Relaxed structures: amorphous SiO2/HfO2 with an oxide layer of 50% Be and 50% Ta

Each slab has the added oxide between SiO2 below and HfO2 above. Learned potentials melted, quenched and relaxed it. DFT then relaxed only its middle, for up to 12 steps.

A slab (Be4Hf24O110Si24Ta4), relaxed in r2SCAN:
166
Lattice="10.5 0 0 0 10.5 0 0 0 29" pbc="T T F"
O 3.696 0.195 5.386
O 1.957 2.213 5.424
O 0.95 10.071 5.473
O 6.264 9.827 5.586
Si 2.177 0.62 5.846
O 7.103 7.134 5.76
O 8.821 9.131 5.769
O 6.562 4.452 5.854
O 1.336 4.87 5.94
O 9.173 5.46 5.85
O 0.394 7.495 6.101
Si 5.102 0.3 6.243
O 3.919 3.954 6.199
Si 7.304 8.705 6.214
Si 2.313 3.588 6.29
Si 7.601 5.665 6.297
Si 10.387 9.056 6.257
O 5.554 1.892 6.362
Si 0.138 5.901 6.451
Si 5.445 3.518 6.657
O 2.238 0.575 7.455
O 4.855 10.169 7.727
O 2.057 3.175 7.838
O 6.982 8.707 7.828
O 10.259 9.547 7.8
O 7.612 5.646 7.919
O 0.058 5.784 8.065
O 5.776 3.847 8.246
Si 1.889 1.726 8.522
O 4.657 7.613 8.632
Si 5.565 8.991 8.592
O 0.335 1.472 8.919
Si 6.919 4.729 9.051
Si 10.296 10.442 9.128
O 2.207 6.795 9.191
Si 0.745 6.147 9.492
O 8.796 0.592 9.619
O 7.922 3.463 9.555
Si 3.473 7.592 9.778
O 2.672 1.275 9.885
O 3.188 9.168 10.086
O 6.044 9.277 10.115
O 6.253 5.559 10.227
Si 8.483 2.086 10.338
O 10.387 7.296 10.277
O 0.736 9.875 10.296
O 0.824 4.808 10.358
Si 2.262 10.364 10.624
Be 0.079 3.73 10.928
O 9.754 2.586 11.2
O 3.957 6.968 11.187
O 7.334 1.715 11.447
O 8.495 6.046 11.431
O 8.393 8.711 11.382
Si 9.377 7.413 11.528
Si 6.757 8.883 11.514
Si 6.905 5.972 11.644
O 6.345 7.413 12.104
O 2.352 0.062 12.213
O 1.871 6.392 12.49
O 6.177 9.988 12.546
O 6.627 4.838 12.726
Si 3.468 6.494 12.652
O 4.031 4.987 12.918
O 5.228 2.57 13.029
O 10.067 7.33 13.002
Ta 6.672 1.238 13.128
O 1.609 2.418 13.234
Si 5.316 4.141 13.39
Si 1.873 0.834 13.537
Si 0.715 6.35 13.61
O 0.226 4.767 13.668
O 8.32 0.267 13.772
O 3.763 7.426 13.954
O 0.535 0.25 14.228
O 7.651 2.642 14.216
Si 0.964 3.449 14.327
O 3.023 0.57 14.638
Be 8.78 3.503 14.841
O 10.124 2.69 14.933
O 5.59 4.356 14.98
O 1.3 6.779 15.044
O 5.955 0.875 15.065
Ta 9.406 0.682 15.159
O 2.07 3.844 15.382
O 7.778 7.199 15.671
Hf 3.009 7.525 15.803
O 8.081 4.286 15.959
O 9.401 9.441 16.039
Hf 4.258 0.536 16.076
Hf 6.71 2.571 16.123
Hf 6.636 5.687 16.117
O 4.441 2.606 16.276
Be 3.219 3.628 16.286
O 4.768 6.593 16.482
O 8.341 1.486 16.581
O 4.213 9.074 16.639
O 1.469 8.796 16.812
Be 0.18 9.748 16.998
O 0.24 0.825 17.228
Hf 8.516 8.014 17.29
O 3.25 4.148 17.746
O 5.981 1.254 17.78
O 6.263 3.95 17.829
O 3.243 1.082 17.872
O 2.7 6.87 17.944
O 6.861 6.581 18.002
O 9.977 6.59 18.008
Hf 5.164 7.883 18.08
O 6.959 9.062 18.188
Hf 4.561 2.72 18.398
O 9.996 9.132 18.398
Ta 1.03 7.866 18.474
Ta 10.001 1.421 18.837
O 9.615 3.217 18.756
Hf 6.417 0.138 19.37
Hf 2.921 5.243 19.409
O 4.672 9.405 19.354
Hf 2.984 0.073 19.55
Hf 10.122 5.067 19.499
Hf 6.38 5.213 19.497
O 8.287 0.977 19.742
O 1.374 4.116 19.665
O 1.824 9.03 19.662
O 4.872 6.621 19.758
O 1.096 1.248 19.872
O 4.653 4.081 19.902
O 4.742 1.35 20.026
O 8.249 5.816 20.019
O 1.161 6.543 19.985
O 2.989 0.048 21.628
O 6.493 0.048 21.628
O 9.992 0.048 21.629
O 2.996 5.299 21.628
O 6.498 5.298 21.624
O 9.993 5.297 21.627
O 2.997 2.575 21.828
O 6.499 2.577 21.825
O 9.996 2.576 21.826
O 2.996 7.827 21.822
O 6.495 7.826 21.819
O 9.996 7.825 21.822
Hf 1.245 1.464 22.113
Hf 4.748 1.466 22.112
Hf 8.246 1.463 22.114
Hf 1.246 6.715 22.109
Hf 4.745 6.714 22.107
Hf 8.246 6.714 22.107
Hf 2.997 4.05 23.214
Hf 9.996 4.05 23.214
Hf 6.499 4.053 23.212
Hf 2.995 9.301 23.212
Hf 6.494 9.298 23.211
Hf 9.994 9.3 23.212
O 1.243 0.095 23.586
O 4.743 0.096 23.584
O 8.244 0.096 23.589
O 1.246 2.903 23.642
O 4.75 2.906 23.639
O 8.247 2.907 23.639
O 1.247 5.345 23.582
O 4.748 5.346 23.581
O 8.246 5.349 23.585
O 1.245 8.155 23.634
O 4.746 8.154 23.635
O 8.243 8.155 23.631

A slab (Be4Hf24O110Si24Ta4), relaxed in r2SCAN:
166
Lattice="10.5 0 0 0 10.5 0 0 0 29" pbc="T T F"
O 8.274 3.358 5.419
O 6.327 1.685 5.501
O 5.627 4.313 5.735
O 10.084 5.055 5.829
O 4.597 10.316 5.861
O 1.891 0.118 5.96
Si 6.782 3.162 5.991
O 0.167 2.249 6.134
Si 9.652 3.538 6.275
O 1.067 7.062 6.281
O 9.02 7.674 6.301
O 9.786 10.264 6.26
Si 5.993 0.391 6.428
O 7.184 9.766 6.363
O 3.271 8.268 6.5
O 3.303 5.57 6.576
Si 10.114 6.482 6.639
Si 3.222 9.884 6.581
Si 0.534 0.724 6.663
Si 8.67 9.215 6.791
Si 4.653 4.762 7
Si 2.508 6.942 6.993
O 6.888 3.154 7.619
O 4.352 3.371 7.837
O 9.363 3.619 7.859
O 5.704 0.952 7.952
O 5.41 5.811 7.966
O 3.261 10.345 8.133
O 9.987 6.098 8.231
O 0.81 0.624 8.293
Si 5.638 2.513 8.426
O 8.748 9.251 8.413
O 2.224 7.022 8.585
Si 9.175 4.836 8.897
O 6.569 7.898 8.911
Si 2.168 0.381 9.182
O 7.698 5.417 9.161
Si 6.348 6.304 9.166
Si 7.807 8.753 9.615
O 1.664 9.527 9.912
O 2.668 1.612 10.044
O 5.586 2.732 10.018
Si 1.876 7.883 9.977
O 9.813 4.183 10.313
O 7.218 10.147 10.257
O 5.675 6.038 10.621
O 0.645 7.252 10.717
O 8.55 7.89 10.698
O 3.166 8.034 11.028
O 4.812 10.092 11.277
Be 9.838 7.572 11.421
Si 5.404 2.619 11.606
Si 6.39 10.346 11.605
Si 2.487 1.704 11.651
Si 10.33 3.592 11.739
O 1.125 2.582 11.846
Si 3.491 9.384 11.861
O 6.43 1.444 12.079
O 3.883 2.414 12.148
Si 5.305 5.615 12.118
O 2.472 0.156 12.199
O 6.046 4.005 12.318
O 3.757 5.315 12.287
O 9.059 2.8 12.51
O 0.179 4.834 12.727
O 6.902 9.362 12.752
O 9.754 7.33 12.971
O 5.837 6.58 13.286
O 3.873 8.758 13.347
O 8.172 5.197 13.463
Be 2.938 5.394 13.501
Si 9.688 5.881 13.53
Ta 7.713 3.406 13.687
Hf 6.148 8.339 14.225
O 2.375 6.734 14.308
O 6.205 2.449 14.511
O 2.657 4.29 14.557
Si 3.055 8.182 14.63
O 5.617 10.273 14.827
O 2.337 1.482 14.916
Be 2.92 2.878 15.076
O 10.132 5.652 15.117
O 2.008 9.288 15.197
O 8.458 3.438 15.399
O 7.495 8.19 15.592
O 4.281 8.002 15.682
Ta 5.411 1.296 15.764
Hf 1.562 5.457 15.819
Si 2.278 0.25 15.935
Be 9.598 4.369 16.017
O 4.139 2.84 16.125
O 0.586 3.699 16.33
O 3.758 0.198 16.719
O 6.598 1.692 17.146
O 1.673 6.937 17.139
O 1.191 0.245 17.151
O 9.14 4.72 17.541
O 9.465 7.301 17.52
Hf 7.711 8.39 17.539
O 2.623 4.728 17.572
O 5.934 7.199 17.558
O 6.067 9.764 17.623
O 9.263 9.808 17.63
O 5.872 4.355 17.728
Hf 4.41 8.609 17.687
O 9.517 2.204 17.797
Hf 0.512 8.611 17.847
Hf 7.729 3.286 17.96
Ta 4.135 3.472 18.01
O 2.449 2.297 18.109
Ta 0.7 3.094 18.188
O 2.487 8.961 18.275
Hf 2.349 0.376 19.068
O 4.675 2.072 19.091
Hf 5.933 5.969 19.123
Hf 9.345 6.039 19.12
Hf 2.348 6.172 19.111
Hf 6.081 0.578 19.176
Hf 9.355 0.624 19.163
O 4.104 7.118 19.169
O 7.654 7.102 19.311
O 7.662 1.899 19.435
O 0.651 4.533 19.468
O 0.605 7.145 19.456
O 0.637 1.727 19.559
O 4.078 4.638 19.607
O 7.653 4.574 19.597
O 0.554 9.79 19.596
O 7.682 9.83 19.65
O 4.266 9.991 19.56
O 2.402 0.475 21.261
O 5.903 0.479 21.263
O 9.394 0.479 21.263
O 2.402 5.726 21.266
O 5.904 5.73 21.267
O 9.395 5.731 21.268
O 2.406 3.2 21.457
O 5.907 3.202 21.463
O 9.405 3.203 21.46
O 2.405 8.449 21.459
O 5.905 8.451 21.463
O 9.404 8.452 21.461
Hf 0.656 4.315 21.749
Hf 4.156 4.315 21.748
Hf 0.655 9.563 21.745
Hf 4.157 9.564 21.746
Hf 7.654 9.569 21.749
Hf 7.655 4.32 21.752
Hf 2.405 1.728 22.844
Hf 5.906 1.729 22.848
Hf 9.404 1.73 22.847
Hf 2.405 6.979 22.849
Hf 5.906 6.98 22.852
Hf 9.403 6.981 22.852
O 0.653 0.434 23.214
O 4.154 0.434 23.217
O 7.653 0.435 23.224
O 0.654 5.685 23.22
O 4.155 5.684 23.222
O 7.653 5.686 23.23
O 0.657 2.875 23.273
O 4.155 2.875 23.274
O 7.656 2.877 23.275
O 0.656 8.127 23.274
O 4.154 8.127 23.276
O 7.656 8.128 23.277

A slab (Be4Hf24O110Si24Ta4), relaxed in r2SCAN:
166
Lattice="10.5 0 0 0 10.5 0 0 0 29" pbc="T T F"
O 10.432 10.447 5.153
O 2.629 0.649 5.253
O 0.204 5.222 5.251
O 7.85 9.579 5.276
O 0.784 2.546 5.431
O 2.8 4.302 5.37
O 8.093 5.905 5.442
O 5.471 4.987 5.482
O 6.049 7.687 5.635
O 9.876 7.841 5.604
O 5.212 10.276 5.649
Si 1.084 0.961 5.734
Si 1.238 4.073 5.832
Si 9.383 9.387 5.846
Si 6.55 6.152 5.949
O 4.524 2.376 5.966
Si 9.622 6.257 5.951
Si 6.425 9.243 6.034
Si 4.026 0.804 6.122
Si 4.257 4.004 6.065
O 1.032 0.646 7.322
O 1.184 4.244 7.444
O 6.723 6.075 7.543
O 9.28 9.691 7.451
O 4.113 4.438 7.623
O 9.85 6.064 7.57
O 6.734 9.429 7.636
O 3.598 0.367 7.655
Si 2.177 0.593 8.444
O 4.189 7.332 8.415
Si 8.024 10.09 8.399
O 7.815 1.216 8.49
Si 0.467 5.274 8.464
O 1.592 6.519 8.691
O 5.628 2.714 8.769
Si 5.59 6.541 8.795
O 2.145 9.323 8.819
Si 4.536 3.868 9.062
Si 2.652 7.765 9.071
Si 6.844 1.987 9.549
O 5.302 5.164 9.647
O 1.897 1.432 9.725
O 10.444 4.782 9.874
O 8.372 9.535 9.864
O 3.369 3.352 9.968
O 6.26 7.314 10.112
O 7.767 3.013 10.437
O 6.171 0.915 10.586
O 2.816 7.631 10.655
Si 2.501 2.273 11.007
Be 9.252 9.303 10.955
Si 0.485 4.606 11.376
O 7.685 5.51 11.358
O 1.623 3.549 11.533
Si 6.436 6.526 11.527
O 3.89 1.744 11.744
Si 8.108 3.997 11.67
Si 5.139 0.752 11.812
Be 2.38 7.011 11.874
O 4.662 9.7 11.946
O 1.505 1.266 12.132
O 9.66 4.082 12.146
O 1.144 5.946 12.162
O 10.015 9.146 12.185
O 5.255 5.722 12.331
O 6.89 7.612 12.711
O 7.36 3.464 13.009
O 3.302 7.424 13.118
O 5.923 1.216 13.191
Si 3.889 8.961 13.185
Si 1.668 0.671 13.565
Be 1.455 5.385 13.575
O 2.702 9.95 13.632
Si 9.844 9.285 13.763
Si 6.424 2.558 13.914
O 2.609 4.419 13.87
Hf 4.408 5.431 14.064
O 8.281 9.438 14.16
O 0.222 0.104 14.302
O 5.068 8.948 14.335
O 5.194 3.498 14.532
Ta 6.801 8.231 14.494
O 10.431 7.976 14.568
O 1.904 1.726 14.821
O 0.434 5.236 14.751
O 8.164 6.847 15.21
O 5.821 6.475 15.258
O 7.088 2.168 15.358
O 3.128 6.159 15.492
Hf 1.635 3.634 15.554
Be 0.565 1.189 15.737
O 10.231 2.565 15.845
Ta 9.983 6.558 15.756
O 2.234 9.06 16.095
O 7.008 9.047 16.397
Hf 5.283 2.71 16.612
O 3.461 3.615 16.591
Ta 2.816 7.442 16.763
Hf 8.464 2.765 16.883
O 9.025 5.053 16.87
Hf 7.101 6.075 16.869
O 0.862 6.871 17.044
O 6.604 4.199 17.058
O 8.999 0.612 17.231
O 1.206 0.814 17.175
O 4.379 0.964 17.226
O 4.406 8.483 17.184
O 1.242 4.335 17.415
O 9.181 7.898 17.36
Hf 2.89 10.135 17.735
Ta 8.156 9.528 17.776
O 6.798 1.827 17.887
O 3.93 6.11 18.23
Hf 3.061 4.287 18.517
O 6.583 7.123 18.463
O 2.308 8.191 18.58
O 9.498 2.759 18.697
Hf 0.154 0.944 18.876
O 4.552 2.943 18.899
Hf 0.229 7.695 18.896
Hf 4.786 7.803 19.035
Hf 5.416 1.091 19.099
Hf 0.015 4.518 19.066
O 9.779 9.565 19.116
O 4.384 9.866 19.308
O 7.074 10.02 19.336
O 1.7 2.919 19.435
O 1.61 5.885 19.44
O 9.514 6.209 19.466
O 1.762 10.364 19.467
O 5.745 8.03 20.901
O 5.707 4.964 21.035
O 0.389 1.085 21.056
O 0.501 4.441 21.089
O 0.552 8.005 21.064
O 3.021 8.065 21.14
O 5.833 1.1 21.197
O 3.098 4.603 21.199
O 3.038 0.947 21.285
Hf 2.198 2.811 21.427
Hf 1.991 6.266 21.445
Hf 7.025 9.76 21.433
O 8.293 4.304 21.489
Hf 1.91 9.762 21.509
Hf 7.234 6.13 21.616
O 8.269 8.156 21.66
O 8.344 0.672 22.085
Hf 7.145 2.609 22.575
Hf 4.508 8.038 22.554
Hf 9.872 4.489 22.673
Hf 4.628 4.739 22.708
Hf 9.93 7.831 22.711
Hf 4.56 0.852 22.807
Hf 10.105 1.152 22.806
O 3.784 2.816 22.877
O 0.869 2.815 22.952
O 0.678 6.242 23.015
O 3.365 6.356 23.044
O 5.857 6.568 22.99
O 5.803 9.575 23.003
O 8.738 6.182 23.134
O 3.254 9.699 23.116
O 0.276 9.726 23.159
O 8.956 2.761 23.515
O 6.316 4.095 23.494
O 6.086 1.542 23.814

A slab (Be4Hf24O110Si24Ta4), relaxed in r2SCAN:
166
Lattice="10.5 0 0 0 10.5 0 0 0 29" pbc="T T F"
O 8.019 7.15 5.408
O 6.321 9.27 5.513
O 5.318 6.712 5.66
O 4.869 4.063 5.801
O 8.17 0.663 5.863
O 5.598 1.404 6.035
Si 6.573 7.713 5.986
O 0.346 6.641 6.055
O 3.066 2.214 6.213
Si 6.651 0.181 6.3
O 2.818 5.676 6.306
Si 4.449 5.534 6.4
Si 9.285 6.987 6.447
O 0.367 1.914 6.451
Si 4.62 2.615 6.533
O 8.524 3.012 6.632
Si 9.27 1.555 6.728
O 1.88 10.378 6.778
Si 1.857 1.486 7.01
Si 1.638 6.504 7.057
O 9.398 8.479 7.099
O 8.886 5.684 7.329
O 2.342 7.92 7.377
O 6.735 7.722 7.606
Si 8.494 4.187 7.745
O 6.513 10.289 7.898
O 4.791 5.529 7.996
Si 1.972 9.331 8.012
O 9.37 0.597 8.052
O 4.869 2.918 8.134
O 7.057 4.287 8.445
Si 9.541 9.507 8.355
O 1.124 5.967 8.523
O 2.27 1.735 8.598
Si 6.81 8.898 8.716
O 9.59 3.572 8.773
Si 5.484 4.293 8.79
O 0.569 9.319 8.848
O 3.149 9.835 9.004
O 8.376 9.073 9.406
Si 3.039 0.81 9.716
Si 1.234 5.83 10.145
O 4.473 1.364 10.171
O 6.169 8.738 10.152
Si 9.761 3.499 10.378
O 5.307 3.955 10.357
O 9.617 1.899 10.736
O 0.538 4.436 10.673
O 2.77 5.911 10.668
O 0.391 7.043 10.845
Be 7.407 9.248 10.876
O 2.146 0.729 11.024
O 6.877 1.821 11.008
Si 5.355 2.429 11.004
O 8.448 3.823 11.417
Si 8.304 2.075 11.733
O 0.553 9.446 12.053
O 7.78 9.935 12.115
Si 3.191 6.177 12.246
Si 0.684 7.852 12.241
Si 1.428 0.291 12.377
O 4.868 2.596 12.512
O 4.747 6.474 12.521
O 2.177 7.395 12.707
O 7.454 6.106 12.838
Be 7.804 4.495 12.908
O 0.682 1.556 12.975
O 2.769 4.83 13.007
O 8.584 1.901 13.276
O 9.999 7.427 13.306
Si 6.073 6.777 13.446
O 6.166 8.403 13.473
Si 6.918 9.836 13.483
O 2.463 10.32 13.56
Be 9.062 6.157 13.654
O 5.951 0.573 13.81
O 9.23 4.546 13.822
O 6.88 3.803 13.989
Ta 5.566 2.449 14.323
Hf 10.283 2.595 14.395
Si 2.754 4.438 14.582
O 8.068 9.677 14.705
O 4.09 3.525 14.899
O 1.365 3.699 14.867
O 5.927 6.253 14.97
O 8.732 6.564 15.184
Ta 9.318 8.417 15.217
O 0.505 9.059 15.166
O 2.879 5.816 15.425
Ta 2.136 10.258 15.408
O 0.476 1.153 15.706
Hf 8.06 4.609 15.729
O 3.397 1.085 15.85
O 3.13 8.755 15.928
O 6.398 2.048 15.986
O 9.185 3.065 16.206
Be 5.576 5.737 16.323
O 6.479 4.64 16.962
Hf 2.937 7.033 16.961
O 9.154 8.302 17.143
O 1.659 0.079 17.547
O 8.966 5.53 17.528
O 4.662 6.124 17.511
O 1.211 8.033 17.579
O 5.169 0.063 17.708
O 8.57 0.569 17.692
Hf 10.47 1.51 17.682
O 1.333 5.652 17.673
Hf 3.451 1.321 17.826
Hf 6.682 1.475 17.842
O 1.905 2.621 18.078
Ta 10.279 6.856 18.117
O 4.785 2.7 18.287
Hf 5.278 4.597 18.832
O 3.434 8.231 18.836
O 10.132 3.106 18.924
O 6.907 8.329 18.867
O 7.161 3 18.998
Hf 1.51 4.257 19.11
Hf 1.633 9.337 19.142
Hf 8.512 9.49 19.07
Hf 8.53 4.345 19.174
Hf 5.194 9.224 19.181
O 10.457 0.241 19.471
O 3.347 5.041 19.548
O 10.156 8.15 19.519
O 3.28 0.22 19.607
O 6.861 0.243 19.645
O 6.875 5.528 19.657
O 10.345 5.569 19.665
O 1.597 9.556 21.248
O 5.107 9.557 21.25
O 8.602 9.558 21.249
O 1.602 4.305 21.254
O 5.097 4.306 21.256
O 8.607 4.309 21.256
O 1.606 1.584 21.437
O 5.1 1.585 21.442
O 8.603 1.584 21.442
O 1.603 6.83 21.447
O 5.102 6.832 21.444
O 8.6 6.833 21.445
Hf 3.352 0.467 21.728
Hf 6.852 0.467 21.73
Hf 10.354 0.465 21.729
Hf 3.352 5.713 21.739
Hf 6.851 5.717 21.736
Hf 10.351 5.714 21.739
Hf 1.605 3.049 22.835
Hf 5.101 3.05 22.837
Hf 8.605 3.05 22.835
Hf 1.602 8.3 22.833
Hf 5.103 8.301 22.833
Hf 8.602 8.304 22.834
O 3.348 4.34 23.212
O 6.852 4.343 23.207
O 10.356 4.342 23.213
O 3.35 9.591 23.196
O 6.854 9.596 23.205
O 10.351 9.594 23.204
O 3.352 1.897 23.262
O 6.852 1.903 23.258
O 10.356 1.9 23.255
O 3.354 7.15 23.265
O 6.851 7.153 23.262
O 10.35 7.152 23.262

A slab (Be4Hf24O110Si24Ta4), relaxed in r2SCAN:
166
Lattice="10.5 0 0 0 10.5 0 0 0 29" pbc="T T F"
O 5.676 0.878 5.359
O 5.989 3.707 5.491
O 4.788 8.552 5.575
O 7.83 5.786 5.766
O 5.156 6.067 6.121
Si 5.959 2.256 6.241
O -0.001 6.681 6.214
Si 5.198 10.013 6.178
Si 6.423 5.077 6.267
O 2.629 6.923 6.253
Si 4.192 7.309 6.481
O 2.158 2.069 6.635
O 1.403 4.589 6.63
Si 8.938 6.659 6.621
O 8.448 8.192 6.614
O 8.978 0.225 6.849
O 3.774 10.405 6.847
O 7.445 2.252 6.864
Si 1.363 6.176 6.954
O 10.113 2.678 7.157
O 6.44 9.789 7.199
O 4.737 2.256 7.341
Si 1.163 3.161 7.317
Si 3.377 1.341 7.431
Si 8.029 9.513 7.407
Si 8.837 1.728 7.462
O 6.666 4.734 7.861
O 8.926 6.031 8.132
O 4.245 7.67 8.078
O 1.363 6.406 8.581
O 6.693 7.176 8.702
Si 7.486 5.762 8.815
O 2.813 1.052 8.928
O 1.645 3.34 8.873
O 8.263 9.516 9.017
O 8.643 1.626 9.069
Si 5.213 7.354 9.319
Si 2.601 2.444 9.816
Si 8.988 0.227 9.871
O 4.822 5.917 10.004
O 3.845 3.44 10.21
O 7.747 5.088 10.233
Si 1.115 6.39 10.187
O 10.486 10.187 10.173
O 4.939 8.547 10.363
O 10.214 5.798 10.743
O 1.276 7.928 10.658
Si 3.816 4.956 10.83
O 2.312 5.514 10.845
O 9.646 3.246 11.096
O 1.967 2.027 11.218
Si 9.062 4.718 11.18
O 8.633 0.756 11.428
Si 0.608 9.207 11.366
O 6.403 10.074 11.777
Si 5.456 8.77 11.881
Be 9.606 2.062 11.964
O 6.264 7.419 12.236
O 1.727 10.094 12.153
O 4.351 4.96 12.39
O 9.998 8.738 12.434
Si 7.473 0.438 12.591
O 8.324 4.863 12.607
O 7.044 1.949 12.949
O 4.306 9.128 12.945
Ta 1.845 1.341 12.953
O 0.083 1.689 13.132
Hf 6.675 5.758 13.152
O 3.011 2.828 13.614
Si 3.937 4.173 13.861
O 8.071 10.193 13.855
O 5.585 3.767 14.014
O 8.247 6.856 14.137
Hf 9.169 8.598 14.234
Si 3.421 9.083 14.305
Si 6.29 2.295 14.373
O 2.61 7.739 14.394
O 2.666 0.151 14.481
O 5.195 1.091 14.508
O 3.301 5.207 14.877
O 5.961 6.242 14.95
Be 2.882 6.608 15.412
O 7.344 2.274 15.545
O 0.142 8.584 15.518
O 8.374 4.758 15.694
O 4.276 9.296 15.68
Ta 3.931 1.014 15.961
O 0.178 3.024 16.031
Ta 7.47 6.446 16.011
O 4.511 2.793 16.144
O 7.671 8.412 16.078
Si 9.309 3.74 16.506
Be 7.44 1.808 16.992
O 2.67 7.205 16.996
O 4.868 0.362 17.432
O 2.632 1.89 17.43
Hf 0.783 8.427 17.36
O 6.481 5.784 17.51
O 9.182 7.168 17.473
O 7.46 0.346 17.65
O 8.696 2.679 17.626
O 10.048 4.758 17.601
O 2.315 9.769 17.629
Hf 4.136 8.754 17.741
Hf 1.106 3.353 17.831
O 2.718 4.54 17.754
O 9.735 9.724 17.875
Ta 8.01 8.769 18.03
O 6.324 2.666 18.145
Hf 4.391 3.302 18.125
O 6.092 8.371 18.167
Be 7.707 3.167 18.924
O 0.839 7.121 18.976
O 0.68 1.897 19.118
Hf 2.546 5.998 19.132
Hf 2.473 0.613 19.222
Hf 6.113 0.837 19.229
Hf 9.555 5.942 19.193
O 4.136 7.253 19.197
Hf 9.465 0.774 19.276
Hf 6.048 6.454 19.322
O 4.206 1.94 19.523
O 7.941 7.301 19.509
O 7.932 4.604 19.598
O 4.541 4.783 19.577
O 4.236 9.87 19.606
O 0.913 4.624 19.663
O 7.836 9.84 19.749
O 0.852 9.975 19.773
O 7.873 1.903 19.859
O 2.607 0.545 21.327
O 6.107 0.549 21.328
O 9.6 0.55 21.328
O 2.608 5.795 21.326
O 6.106 5.798 21.326
O 9.599 5.799 21.327
O 2.612 3.269 21.519
O 6.112 3.272 21.524
O 9.611 3.274 21.524
O 2.612 8.52 21.52
O 6.113 8.522 21.524
O 9.61 8.524 21.524
Hf 0.862 4.386 21.811
Hf 4.362 4.387 21.811
Hf 7.86 4.389 21.814
Hf 0.862 9.636 21.811
Hf 4.363 9.636 21.812
Hf 7.86 9.639 21.816
Hf 2.612 1.8 22.911
Hf 6.111 1.801 22.914
Hf 9.611 1.803 22.913
Hf 2.612 7.049 22.909
Hf 6.112 7.049 22.913
Hf 9.611 7.052 22.912
O 0.858 0.507 23.281
O 4.362 0.507 23.284
O 7.857 0.51 23.288
O 0.864 2.948 23.337
O 4.359 2.948 23.338
O 7.863 2.951 23.339
O 0.858 5.757 23.279
O 4.361 5.756 23.282
O 7.856 5.759 23.286
O 0.864 8.197 23.337
O 4.361 8.198 23.338
O 7.863 8.201 23.34
